Relaxed crystal structures

Cr3N2 (I4/mmm), relaxed in r2SCAN:
{"group": "I4/mmm", "cell": {"a": 2.926, "c": 11.628}, "sites": [["Cr", "2a", 0, 0, 0], ["Cr", "4e", 0, 0, 0.3431], ["N", "4e", 0, 0, 0.1688]]}

La2FeN2 (I4/mmm), relaxed in r2SCAN:
{"group": "I4/mmm", "cell": {"a": 3.795, "c": 12.226}, "sites": [["Fe", "2a", 0, 0, 0], ["La", "4e", 0, 0, 0.3547], ["N", "4e", 0, 0, 0.153]]}

Gd2MnN2 (I4/mmm), relaxed in r2SCAN:
{"group": "I4/mmm", "cell": {"a": 3.538, "c": 12.505}, "sites": [["Mn", "2a", 0, 0, 0], ["Gd", "4e", 0, 0, 0.3466], ["N", "4e", 0, 0, 0.157]]}

MnSc2N2 (I4/mmm), relaxed in r2SCAN:
{"group": "I4/mmm", "cell": {"a": 3.194, "c": 12.077}, "sites": [["Mn", "2a", 0, 0, 0], ["Sc", "4e", 0, 0, 0.3408], ["N", "4e", 0, 0, 0.1607]]}

Gd2CrN2 (I4/mmm), relaxed in r2SCAN:
{"group": "I4/mmm", "cell": {"a": 3.525, "c": 12.767}, "sites": [["Cr", "2a", 0, 0, 0], ["Gd", "4e", 0, 0, 0.3441], ["N", "4e", 0, 0, 0.1586]]}

Nd2MnN2 (I4/mmm), relaxed in SCAN:
{"group": "I4/mmm", "cell": {"a": 3.676, "c": 12.466}, "sites": [["Mn", "2a", 0, 0, 0], ["Nd", "4e", 0, 0, 0.3486], ["N", "4e", 0, 0, 0.1558]]}

Sm2MnN2 (I4/mmm), relaxed in r2SCAN:
{"group": "I4/mmm", "cell": {"a": 3.601, "c": 12.525}, "sites": [["Mn", "2a", 0, 0, 0], ["Sm", "4e", 0, 0, 0.3474], ["N", "4e", 0, 0, 0.1563]]}
